Relaxed structures from a DFT study of interstitial N at the (011) twin boundary in MnP-type NiSi

They can include metastable forms and reference structures, such as a clean host or a free molecule. Learned potentials proposed many of the starting structures, and made any amorphous part.

A periodic cell (NNi80Si80), relaxed in r2SCAN with the first 24 atoms held:
161
Lattice="5.111 6.4961 0 -5.111 6.4961 0 0 0 28.746" pbc="T T T"
Ni 1.278 2.086 0
Ni -1.278 2.733 0
Ni -1.278 5.334 0
Ni 3.833 5.334 0
Ni -3.833 5.981 0
Ni 1.278 5.981 0
Ni 1.278 8.582 0
Ni -1.278 9.229 0
Si -0.401 0.762 0.951
Si 0.401 4.01 0.951
Si -0.401 7.258 0.951
Si 0.401 10.507 0.951
Si -2.846 5.54 1.96
Si 2.265 5.54 1.96
Si -2.265 8.788 1.96
Si 2.846 8.788 1.96
Si -0.291 2.292 26.787
Si 0.291 5.54 26.787
Si -0.291 8.788 26.787
Si 0.291 12.036 26.787
Si -2.956 4.011 27.796
Si 2.155 4.01 27.796
Si -2.155 7.258 27.796
Si 2.956 7.258 27.796
Ni -1.217 4.215 2.671
Ni -3.894 7.464 2.675
Ni 1.216 7.464 2.673
Ni -1.216 10.711 2.673
Ni 1.316 3.668 3.063
Ni -1.316 6.915 3.062
Ni 3.794 6.915 3.061
Ni 1.317 10.165 3.063
Si -0.348 2.349 3.828
Si 0.347 5.599 3.827
Si -0.347 8.846 3.828
Si 0.347 12.095 3.826
Si -2.184 4.008 4.772
Si 2.926 4.006 4.773
Si -2.924 7.256 4.774
Si 2.187 7.256 4.773
Ni 1.24 2.711 5.564
Ni -1.239 5.959 5.565
Ni 3.871 5.958 5.56
Ni 1.242 9.207 5.565
Ni -1.318 2.126 5.905
Ni -3.792 5.373 5.902
Ni 1.318 5.373 5.902
Ni -1.317 8.622 5.905
Si 0.362 0.825 6.674
Si -0.366 4.075 6.673
Si 0.365 7.323 6.676
Si -0.365 10.572 6.672
Si -2.187 5.716 7.641
Si 2.919 5.721 7.636
Si -2.918 8.959 7.637
Si 2.195 8.964 7.639
Ni 1.24 4.412 8.4
Ni -1.236 7.665 8.413
Ni 3.875 7.672 8.413
Ni 1.24 10.912 8.4
Ni -3.791 7.078 8.748
Ni -1.317 10.328 8.747
Ni -1.311 3.834 8.752
Ni 1.319 7.08 8.75
Si 0.37 2.531 9.548
Si -0.357 5.78 9.54
Si 0.369 9.031 9.535
Si -0.364 12.282 9.522
Si -2.914 4.185 10.484
Si 2.2 4.181 10.48
Si -2.205 7.423 10.491
Si 2.908 7.443 10.492
Ni -1.248 9.36 11.244
Ni -1.238 2.872 11.26
Ni -3.88 6.123 11.259
Ni 1.249 6.126 11.269
Ni 1.337 2.308 11.645
Ni -1.332 5.55 11.613
Ni 3.767 5.558 11.59
Ni 1.323 8.812 11.631
Si 0.354 4.252 12.326
Si 0.266 10.745 12.337
Si -0.302 0.975 12.393
Si -0.307 7.487 12.369
Si 2.928 8.999 13.339
Si -2.96 5.793 13.372
Si 2.206 5.809 13.393
Si -2.142 9.014 13.385
Ni -1.205 4.473 14.017
Ni 1.305 3.825 14.328
Ni -1.259 7.074 14.338
Ni -3.843 7.698 14.342
Ni 1.297 7.715 14.349
Ni 1.218 10.298 14.271
Ni 3.834 7.149 14.407
Ni -1.3 10.942 14.377
Si -0.381 2.61 15.339
Si 0.383 5.796 15.289
Si -0.391 9.001 15.325
Si 0.394 12.264 15.282
N -1.408 3.957 16.001
Si -3.096 4.091 16.344
Si 2.237 4.139 16.329
Si -2.223 7.35 16.335
Si 2.834 7.344 16.387
Ni 1.237 2.201 17.087
Ni 3.897 5.42 17.094
Ni 1.189 8.658 17.167
Ni -1.203 5.433 17.253
Ni -3.774 5.984 17.435
Ni -1.32 9.247 17.447
Ni 1.296 5.988 17.451
Ni -1.307 2.648 17.57
Si -0.332 0.776 18.249
Si 0.408 4.035 18.311
Si -0.385 7.306 18.278
Si 0.33 10.563 18.287
Si 2.909 5.674 19.186
Si -2.904 8.911 19.196
Si 2.192 8.932 19.232
Si -2.209 5.691 19.253
Ni -1.238 3.753 20.002
Ni -3.88 6.984 20.004
Ni 1.239 6.984 19.994
Ni -1.247 10.229 20.003
Ni 3.793 7.557 20.342
Ni 1.334 4.311 20.377
Ni -1.325 7.571 20.369
Ni 1.307 10.816 20.361
Si 0.351 2.372 21.104
Si -0.351 5.627 21.119
Si 0.354 8.869 21.118
Si -0.368 12.118 21.11
Si -2.187 4.017 22.078
Si 2.931 4.01 22.089
Si -2.927 7.26 22.087
Si 2.191 7.259 22.071
Ni -1.241 2.066 22.854
Ni -3.874 5.313 22.856
Ni 1.243 5.314 22.86
Ni -1.24 8.555 22.861
Ni 1.31 2.661 23.175
Ni -1.313 5.907 23.187
Ni 3.797 5.907 23.181
Ni 1.316 9.152 23.18
Si 0.371 0.711 23.974
Si -0.374 3.957 23.975
Si 0.376 7.204 23.976
Si -0.37 10.451 23.975
Si -2.9 5.584 24.926
Si 2.213 5.585 24.928
Si -2.215 8.832 24.925
Si 2.899 8.832 24.926
Ni 1.238 3.658 25.683
Ni -1.24 6.906 25.682
Ni 3.873 6.906 25.684
Ni 1.24 10.153 25.684
Ni -1.337 4.208 26.073
Ni -3.775 7.456 26.074
Ni 1.338 7.456 26.076
Ni -1.337 10.703 26.072

A periodic cell (NNi80Si80), relaxed in r2SCAN with the first 24 atoms held:
161
Lattice="5.111 6.4961 0 -5.111 6.4961 0 0 0 28.746" pbc="T T T"
Ni 1.278 2.086 0
Ni -1.278 2.733 0
Ni -1.278 5.334 0
Ni 3.833 5.334 0
Ni -3.833 5.981 0
Ni 1.278 5.981 0
Ni 1.278 8.582 0
Ni -1.278 9.229 0
Si -0.401 0.762 0.951
Si 0.401 4.01 0.951
Si -0.401 7.258 0.951
Si 0.401 10.507 0.951
Si -2.846 5.54 1.96
Si 2.265 5.54 1.96
Si -2.265 8.788 1.96
Si 2.846 8.788 1.96
Si -0.291 2.292 26.787
Si 0.291 5.54 26.787
Si -0.291 8.788 26.787
Si 0.291 12.036 26.787
Si -2.956 4.011 27.796
Si 2.155 4.01 27.796
Si -2.155 7.258 27.796
Si 2.956 7.258 27.796
Ni -1.22 4.211 2.679
Ni -3.896 7.468 2.683
Ni 1.214 7.468 2.676
Ni -1.22 10.708 2.682
Ni 1.312 3.67 3.073
Ni -1.324 6.921 3.066
Ni 3.793 6.919 3.063
Ni 1.312 10.161 3.066
Si 0.336 5.606 3.825
Si 0.348 12.097 3.827
Si -0.349 2.348 3.852
Si -0.352 8.843 3.852
Si -2.192 4.009 4.781
Si 2.921 4.008 4.786
Si -2.933 7.271 4.787
Si 2.187 7.263 4.779
Ni 1.234 2.716 5.601
Ni -1.255 5.97 5.578
Ni 3.877 5.969 5.561
Ni 1.24 9.203 5.584
Ni -1.319 2.129 5.945
Ni -3.793 5.38 5.908
Ni 1.312 5.389 5.883
Ni -1.329 8.625 5.946
Si 0.359 0.819 6.717
Si -0.384 4.099 6.673
Si 0.349 7.314 6.706
Si -0.357 10.581 6.656
Si 2.945 5.727 7.63
Si -2.224 5.729 7.662
Si 2.174 8.932 7.672
Si -2.945 8.958 7.696
Ni 1.234 4.463 8.322
Ni 1.218 10.887 8.425
Ni 3.868 7.648 8.494
Ni -1.258 7.651 8.477
Ni -1.357 3.834 8.75
Ni -1.292 10.295 8.725
Ni 1.316 7.041 8.776
Ni -3.811 7.092 8.817
Si 0.329 2.593 9.514
Si -0.373 5.748 9.586
Si 0.366 8.981 9.594
Si -0.344 12.252 9.618
Si 2.468 4.339 10.403
Si -2.981 4.176 10.515
Si 2.868 7.409 10.549
Si -2.18 7.309 10.568
N 1.186 3.264 10.897
Ni -1.467 2.824 11.337
Ni -3.9 6.054 11.346
Ni 1.26 6.099 11.307
Ni -1.146 9.243 11.371
Ni -1.312 5.447 11.704
Ni 1.273 8.782 11.713
Ni 3.772 5.564 11.784
Ni -3.448 8.412 12.147
Si 0.284 3.972 12.284
Si -0.333 1.051 12.393
Si -0.268 7.358 12.463
Si 0.283 10.7 12.465
Si 2.119 5.654 13.418
Si -2.938 5.711 13.455
Si 2.924 8.936 13.456
Si -1.99 8.945 13.626
Ni 1.283 3.69 14.313
Ni 3.832 6.937 14.341
Ni 1.288 10.213 14.404
Ni -1.302 4.343 14.464
Ni -1.224 6.917 14.455
Ni -3.774 7.599 14.518
Ni 1.299 7.569 14.452
Ni -1.257 10.877 14.496
Si -0.385 2.407 15.328
Si 0.43 5.614 15.35
Si -0.333 8.92 15.419
Si 0.418 12.187 15.368
Si 2.261 4.104 16.336
Si 2.866 7.356 16.334
Si -2.837 4.136 16.367
Si -2.247 7.383 16.39
Ni 1.222 2.192 17.102
Ni 3.898 5.439 17.089
Ni -1.203 5.465 17.086
Ni 1.254 8.695 17.113
Ni -1.305 2.748 17.453
Ni -3.786 6.002 17.494
Ni 1.334 5.993 17.466
Ni -1.305 9.256 17.495
Si -0.35 0.818 18.238
Si 0.35 4.071 18.227
Si -0.325 7.322 18.245
Si 0.361 10.57 18.252
Si -2.171 5.693 19.19
Si 2.936 5.688 19.187
Si -2.919 8.936 19.195
Si 2.208 8.941 19.198
Ni -1.228 3.746 19.989
Ni -3.861 6.991 19.99
Ni 1.256 6.99 19.987
Ni -1.235 10.238 19.991
Ni 1.323 4.334 20.309
Ni -1.305 7.582 20.322
Ni 3.803 7.579 20.32
Ni 1.329 10.831 20.324
Si 0.371 2.387 21.091
Si -0.353 5.636 21.092
Si 0.374 8.885 21.091
Si -0.357 12.129 21.094
Si -2.184 4.026 22.064
Si 2.921 4.026 22.061
Si -2.912 7.274 22.064
Si 2.202 7.273 22.064
Ni -1.232 2.08 22.834
Ni -3.865 5.327 22.834
Ni 1.244 5.329 22.831
Ni -1.232 8.576 22.831
Ni 1.319 2.667 23.169
Ni -1.308 5.917 23.168
Ni 3.803 5.915 23.171
Ni 1.32 9.164 23.169
Si 0.374 0.72 23.965
Si -0.363 3.969 23.965
Si 0.373 7.217 23.964
Si -0.364 10.463 23.963
Si -2.898 5.586 24.913
Si 2.211 5.585 24.913
Si -2.207 8.833 24.911
Si 2.904 8.833 24.913
Ni 1.242 3.657 25.68
Ni -1.238 6.906 25.68
Ni 3.873 6.906 25.681
Ni 1.242 10.154 25.679
Ni -1.335 4.208 26.065
Ni -3.773 7.456 26.066
Ni 1.338 7.456 26.066
Ni -1.335 10.704 26.063

A periodic cell (NNi80Si80), relaxed in r2SCAN with the first 24 atoms held:
161
Lattice="5.111 6.4961 0 -5.111 6.4961 0 0 0 28.746" pbc="T T T"
Ni 1.278 2.086 0
Ni -1.278 2.733 0
Ni -1.278 5.334 0
Ni 3.833 5.334 0
Ni -3.833 5.981 0
Ni 1.278 5.981 0
Ni 1.278 8.582 0
Ni -1.278 9.229 0
Si -0.401 0.762 0.951
Si 0.401 4.01 0.951
Si -0.401 7.258 0.951
Si 0.401 10.507 0.951
Si -2.846 5.54 1.96
Si 2.265 5.54 1.96
Si -2.265 8.788 1.96
Si 2.846 8.788 1.96
Si -0.291 2.292 26.787
Si 0.291 5.54 26.787
Si -0.291 8.788 26.787
Si 0.291 12.036 26.787
Si -2.956 4.011 27.796
Si 2.155 4.01 27.796
Si -2.155 7.258 27.796
Si 2.956 7.258 27.796
Ni -1.219 4.204 2.683
Ni -3.892 7.453 2.68
Ni 1.22 7.452 2.68
Ni -1.219 10.701 2.681
Ni 1.316 3.652 3.066
Ni -1.315 6.9 3.066
Ni 3.796 6.9 3.067
Ni 1.316 10.149 3.066
Si -0.344 2.33 3.829
Si 0.346 5.578 3.829
Si -0.344 8.826 3.827
Si 0.344 12.075 3.828
Si -2.184 3.943 4.779
Si 2.926 3.948 4.78
Si -2.924 7.191 4.778
Si 2.189 7.192 4.779
Ni 1.244 2.643 5.571
Ni -1.242 5.889 5.572
Ni 3.871 5.894 5.58
Ni 1.244 9.139 5.57
Ni -1.314 2.054 5.906
Ni -3.794 5.298 5.902
Ni 1.319 5.3 5.907
Ni -1.316 8.548 5.902
Si 0.371 0.751 6.675
Si -0.358 3.997 6.68
Si 0.366 7.247 6.669
Si -0.36 10.491 6.676
Si -2.199 5.592 7.642
Si -2.914 8.847 7.644
Si 2.195 8.846 7.645
Si 2.923 5.591 7.65
Ni 1.246 4.297 8.424
Ni -1.238 7.537 8.401
Ni 3.874 7.533 8.406
Ni 1.235 10.789 8.421
Ni 1.316 6.952 8.746
Ni -1.312 10.198 8.75
Ni -1.314 3.699 8.751
Ni -3.796 6.953 8.755
Si 0.374 2.405 9.53
Si -0.366 5.647 9.521
Si 0.358 8.892 9.537
Si -0.359 12.14 9.563
Si -2.923 3.995 10.495
Si 2.226 4.021 10.501
Si -2.189 7.257 10.487
Si 2.9 7.258 10.482
Ni -1.239 2.699 11.243
Ni -3.847 5.928 11.282
Ni 1.231 5.939 11.255
Ni -1.229 9.197 11.278
Ni 1.366 2.137 11.61
Ni -1.33 5.355 11.598
Ni 1.317 8.614 11.625
Ni 3.791 5.393 11.666
Si -0.291 0.835 12.28
Si 0.298 4.044 12.379
Si -0.344 7.291 12.35
Si 0.296 10.539 12.444
Si 2.126 5.509 13.349
Si 2.929 8.846 13.344
Si -2.897 5.541 13.378
Si -2.143 8.867 13.396
Ni -3.818 7.487 14.13
Ni 3.821 6.758 14.166
Ni 1.261 7.491 14.16
Ni -1.258 4.249 14.313
Ni 1.266 3.64 14.402
Ni -1.27 6.905 14.377
Ni 1.309 10.115 14.434
Ni -1.272 10.758 14.382
Si -0.345 2.244 15.055
Si 0.366 5.61 15.323
Si -0.387 8.853 15.329
Si 0.424 12.136 15.284
Si 2.524 7.237 16.049
Si -2.265 7.405 16.318
Si 2.236 4.107 16.36
Si -2.844 4.214 16.369
N -1.155 1.684 16.496
Ni 3.871 5.436 16.998
Ni -1.2 5.528 17.09
Ni 1.156 8.811 17.112
Ni 1.366 2.242 17.262
Ni -3.799 6.082 17.43
Ni -1.287 9.294 17.448
Ni 1.312 6.044 17.47
Ni -1.464 3.032 17.775
Si -0.391 0.929 18.007
Si -0.341 7.385 18.234
Si 0.318 10.679 18.229
Si 0.374 4.13 18.289
Si 2.953 5.809 19.115
Si -2.197 5.783 19.178
Si -2.877 9.067 19.256
Si 2.084 9.061 19.27
Ni -3.874 7.105 19.948
Ni 1.24 7.065 19.991
Ni -1.225 10.376 19.994
Ni -1.271 3.88 20.062
Ni 3.8 7.729 20.147
Ni 1.335 4.453 20.348
Ni -1.31 7.679 20.317
Ni 1.281 10.961 20.332
Si 0.355 2.49 21.068
Si -0.376 5.735 21.112
Si 0.352 8.984 21.11
Si -0.392 12.304 21.073
Si -2.922 7.342 22.032
Si 2.236 7.347 22.022
Si -2.214 4.121 22.096
Si 2.935 4.112 22.07
Ni -1.237 2.164 22.82
Ni -3.895 5.416 22.829
Ni 1.245 5.415 22.822
Ni -1.243 8.643 22.829
Ni 1.311 2.734 23.151
Ni -1.321 5.996 23.19
Ni 3.795 5.989 23.175
Ni 1.314 9.226 23.174
Si 0.364 0.795 23.962
Si -0.36 4.044 23.964
Si 0.373 7.28 23.968
Si -0.371 10.526 23.971
Si -2.912 5.61 24.911
Si 2.209 5.606 24.908
Si -2.211 8.851 24.907
Si 2.905 8.854 24.906
Ni 1.238 3.673 25.678
Ni -1.241 6.92 25.684
Ni 3.873 6.923 25.682
Ni 1.239 10.168 25.681
Ni -1.339 4.219 26.069
Ni -3.774 7.47 26.068
Ni 1.34 7.469 26.069
Ni -1.341 10.713 26.074

A periodic cell (NNi80Si80), relaxed in r2SCAN with the first 24 atoms held:
161
Lattice="5.111 6.4961 0 -5.111 6.4961 0 0 0 28.746" pbc="T T T"
Ni 1.278 2.086 0
Ni -1.278 2.733 0
Ni -1.278 5.334 0
Ni 3.833 5.334 0
Ni -3.833 5.981 0
Ni 1.278 5.981 0
Ni 1.278 8.582 0
Ni -1.278 9.229 0
Si -0.401 0.762 0.951
Si 0.401 4.01 0.951
Si -0.401 7.258 0.951
Si 0.401 10.507 0.951
Si -2.846 5.54 1.96
Si 2.265 5.54 1.96
Si -2.265 8.788 1.96
Si 2.846 8.788 1.96
Si -0.291 2.292 26.787
Si 0.291 5.54 26.787
Si -0.291 8.788 26.787
Si 0.291 12.036 26.787
Si -2.956 4.011 27.796
Si 2.155 4.01 27.796
Si -2.155 7.258 27.796
Si 2.956 7.258 27.796
Ni -1.218 4.207 2.671
Ni -3.892 7.455 2.672
Ni 1.219 7.456 2.672
Ni -1.217 10.705 2.67
Ni 1.319 3.657 3.061
Ni -1.315 6.903 3.057
Ni 3.796 6.903 3.061
Ni 1.316 10.153 3.061
Si -0.342 2.336 3.813
Si 0.345 5.584 3.814
Si -0.345 8.831 3.817
Si 0.348 12.08 3.82
Si -2.183 3.955 4.768
Si 2.932 3.958 4.767
Si -2.918 7.206 4.766
Si 2.184 7.205 4.768
Ni 1.25 2.661 5.553
Ni -1.236 5.905 5.553
Ni 3.869 5.902 5.553
Ni 1.238 9.155 5.557
Ni -1.314 2.065 5.877
Ni -3.787 5.314 5.891
Ni 1.315 5.312 5.884
Ni -1.312 8.568 5.891
Si 0.376 0.771 6.639
Si -0.361 4.006 6.658
Si 0.359 7.259 6.659
Si -0.364 10.514 6.675
Si -2.167 5.619 7.629
Si 2.901 5.615 7.62
Si -2.897 8.882 7.628
Si 2.194 8.86 7.613
Ni 3.875 7.578 8.342
Ni 1.227 4.309 8.404
Ni -1.227 7.561 8.41
Ni 1.267 10.801 8.381
Ni -1.318 3.728 8.733
Ni -3.759 6.985 8.704
Ni 1.308 6.965 8.734
Ni -1.313 10.236 8.76
Si -0.323 12.199 9.394
Si 0.34 2.41 9.49
Si 0.391 8.917 9.514
Si -0.338 5.654 9.569
Si 2.913 7.235 10.434
Si -2.893 4.012 10.49
Si 2.143 3.976 10.505
Si -2.199 7.247 10.47
Ni -3.874 5.953 11.227
Ni -1.224 9.176 11.19
Ni -1.251 2.656 11.254
Ni 3.829 5.327 11.355
Ni 1.275 5.906 11.374
Ni 1.25 2.069 11.553
Ni -1.331 5.393 11.637
Ni 1.369 8.604 11.599
Si -0.318 7.336 12.34
Si 0.343 10.567 12.306
Si -0.361 0.71 12.403
Si 0.216 3.991 12.45
Si -2.299 8.777 13.201
Si 2.554 5.524 13.28
Si -2.972 5.638 13.374
Si 2.946 8.871 13.38
N 2.777 3.881 13.809
Ni 1.286 7.41 14.063
Ni -1.291 7.003 14.349
Ni -3.883 7.55 14.279
Ni 1.298 10.202 14.334
Ni -1.338 4.322 14.363
Ni 3.823 6.969 14.47
Ni 1.045 3.645 14.551
Ni -1.102 10.788 15.139
Si 0.364 5.692 15.326
Si -0.507 2.384 15.426
Si -0.155 8.76 15.386
Si 0.488 12.225 15.415
Si -2.305 7.455 16.294
Si -2.843 4.12 16.353
Si 2.8 7.395 16.396
Si 2.16 4.25 16.493
Ni 1.193 2.285 17.096
Ni -1.252 5.53 17.103
Ni 3.904 5.534 17.221
Ni 1.239 8.719 17.269
Ni -1.303 9.342 17.381
Ni -1.345 2.806 17.54
Ni -3.765 6.072 17.502
Ni 1.262 6.089 17.523
Si -0.421 7.414 18.244
Si -0.334 0.89 18.281
Si 0.3 4.152 18.283
Si 0.37 10.633 18.275
Si -2.184 5.759 19.218
Si 2.908 5.786 19.241
Si -2.901 9.012 19.166
Si 2.193 9.024 19.3
Ni -1.235 3.819 20.037
Ni -3.861 7.068 20.007
Ni 1.213 7.079 20.002
Ni -1.249 10.324 19.994
Ni 1.309 4.404 20.344
Ni -1.334 7.651 20.35
Ni 3.803 7.66 20.365
Ni 1.317 10.912 20.372
Si 0.381 2.454 21.112
Si -0.367 5.71 21.123
Si 0.339 8.962 21.122
Si -0.365 12.206 21.116
Si -2.195 4.074 22.102
Si 2.917 4.073 22.072
Si -2.92 7.315 22.085
Si 2.181 7.328 22.075
Ni 1.238 5.375 22.849
Ni -1.237 2.121 22.851
Ni -3.879 5.372 22.857
Ni -1.243 8.619 22.858
Ni 1.319 2.712 23.185
Ni -1.315 5.959 23.198
Ni 3.791 5.96 23.183
Ni 1.306 9.206 23.195
Si 0.37 0.76 23.977
Si -0.368 4.005 23.979
Si 0.371 7.254 23.983
Si -0.378 10.505 23.98
Si -2.904 5.599 24.928
Si 2.209 5.598 24.924
Si -2.212 8.847 24.928
Si 2.899 8.847 24.924
Ni 1.238 3.668 25.688
Ni -1.239 6.917 25.689
Ni 3.871 6.917 25.684
Ni 1.237 10.164 25.687
Ni -1.339 4.215 26.076
Ni -3.774 7.463 26.078
Ni 1.339 7.463 26.081
Ni -1.34 10.713 26.08

A periodic cell (NNi80Si80), relaxed in r2SCAN with the first 24 atoms held:
161
Lattice="5.111 6.4961 0 -5.111 6.4961 0 0 0 28.746" pbc="T T T"
Ni 1.278 2.086 0
Ni -1.278 2.733 0
Ni -1.278 5.334 0
Ni 3.833 5.334 0
Ni -3.833 5.981 0
Ni 1.278 5.981 0
Ni 1.278 8.582 0
Ni -1.278 9.229 0
Si -0.401 0.762 0.951
Si 0.401 4.01 0.951
Si -0.401 7.258 0.951
Si 0.401 10.507 0.951
Si -2.846 5.54 1.96
Si 2.265 5.54 1.96
Si -2.265 8.788 1.96
Si 2.846 8.788 1.96
Si -0.291 2.292 26.787
Si 0.291 5.54 26.787
Si -0.291 8.788 26.787
Si 0.291 12.036 26.787
Si -2.956 4.011 27.796
Si 2.155 4.01 27.796
Si -2.155 7.258 27.796
Si 2.956 7.258 27.796
Ni -1.221 4.211 2.684
Ni -3.901 7.462 2.678
Ni 1.214 7.46 2.682
Ni -1.225 10.709 2.685
Ni 1.308 3.663 3.067
Ni -1.324 6.913 3.067
Ni 3.786 6.915 3.069
Ni 1.308 10.159 3.066
Si -0.351 2.343 3.847
Si 0.339 5.593 3.839
Si -0.359 8.841 3.832
Si 0.331 12.091 3.828
Si -2.198 3.984 4.782
Si 2.899 3.995 4.787
Si -2.951 7.241 4.782
Si 2.175 7.243 4.785
Ni 1.223 2.693 5.606
Ni -1.261 5.943 5.56
Ni 3.846 5.945 5.589
Ni 1.218 9.185 5.57
Ni -1.33 2.107 5.926
Ni -3.821 5.35 5.896
Ni 1.301 5.356 5.938
Ni -1.349 8.597 5.907
Si 0.35 0.798 6.71
Si -0.377 4.066 6.697
Si 0.328 7.3 6.671
Si -0.403 10.549 6.66
Si -2.235 5.687 7.626
Si 2.147 8.907 7.648
Si 2.895 5.656 7.681
Si -2.93 8.943 7.688
Ni -1.261 7.616 8.424
Ni 3.828 7.617 8.433
Ni 1.181 10.875 8.366
Ni 1.228 4.351 8.595
Ni -1.389 3.795 8.722
Ni 1.27 6.997 8.745
Ni -3.809 7.052 8.802
Ni -1.32 10.286 8.752
Si 0.255 2.463 9.502
Si 0.341 8.967 9.536
Si -0.445 5.724 9.571
Si -0.374 12.259 9.615
Si -3.053 4.259 10.42
Si -2.168 7.407 10.54
Si 2.766 7.416 10.486
Si 2.449 4.175 10.598
N 0.15 2.502 11.278
Ni -1.643 2.934 11.293
Ni 1.225 5.951 11.255
Ni -3.837 6.105 11.334
Ni -1.09 9.296 11.35
Ni -1.337 5.527 11.697
Ni 1.249 8.812 11.661
Ni 3.833 5.715 11.754
Ni -3.289 8.779 12.08
Si 0.296 4.102 12.305
Si -0.083 1.054 12.41
Si -0.211 7.368 12.465
Si 0.298 10.766 12.474
Si 2.182 5.758 13.418
Si 2.871 8.973 13.422
Si -2.917 5.764 13.451
Si -1.901 8.999 13.648
Ni -1.215 4.376 14.24
Ni 1.337 3.762 14.303
Ni 3.887 7.065 14.269
Ni 1.324 10.3 14.42
Ni -1.191 6.978 14.452
Ni 1.338 7.634 14.501
Ni -3.754 7.686 14.461
Ni -1.208 10.968 14.491
Si -0.359 2.512 15.307
Si 0.446 5.657 15.329
Si -0.285 8.999 15.438
Si 0.451 12.281 15.371
Si 2.3 4.172 16.327
Si 2.936 7.415 16.313
Si -2.785 4.195 16.357
Si -2.213 7.445 16.382
Ni 1.255 2.261 17.08
Ni -1.169 5.532 17.089
Ni 3.938 5.49 17.094
Ni 1.302 8.745 17.107
Ni -1.265 2.807 17.443
Ni 1.369 6.058 17.437
Ni -3.749 6.067 17.484
Ni -1.274 9.317 17.494
Si -0.317 0.876 18.23
Si 0.385 4.138 18.218
Si -0.291 7.384 18.245
Si 0.405 10.623 18.246
Si -2.144 5.745 19.19
Si 2.96 5.733 19.18
Si -2.895 8.984 19.187
Si 2.239 8.989 19.192
Ni -1.2 3.793 19.981
Ni -3.838 7.038 19.981
Ni 1.283 7.038 19.977
Ni -1.208 10.283 19.981
Ni 1.347 4.378 20.304
Ni -1.281 7.628 20.323
Ni 3.827 7.622 20.313
Ni 1.355 10.874 20.322
Si 0.393 2.43 21.09
Si -0.33 5.68 21.09
Si 0.397 8.927 21.09
Si -0.335 12.17 21.091
Si 2.939 4.049 22.054
Si -2.164 4.051 22.058
Si -2.896 7.299 22.059
Si 2.221 7.298 22.058
Ni -1.215 2.103 22.832
Ni -3.849 5.349 22.831
Ni 1.26 5.352 22.827
Ni -1.217 8.6 22.829
Ni 1.333 2.689 23.17
Ni -1.293 5.938 23.167
Ni 3.816 5.935 23.168
Ni 1.335 9.185 23.169
Si 0.386 0.738 23.963
Si -0.35 3.99 23.965
Si 0.386 7.237 23.963
Si -0.353 10.483 23.962
Si -2.892 5.592 24.912
Si 2.218 5.591 24.911
Si -2.199 8.839 24.909
Si 2.912 8.84 24.91
Ni 1.247 3.661 25.682
Ni -1.231 6.911 25.679
Ni 3.879 6.911 25.679
Ni 1.247 10.158 25.68
Ni -1.333 4.212 26.064
Ni -3.769 7.46 26.066
Ni 1.342 7.459 26.067
Ni -1.332 10.707 26.062
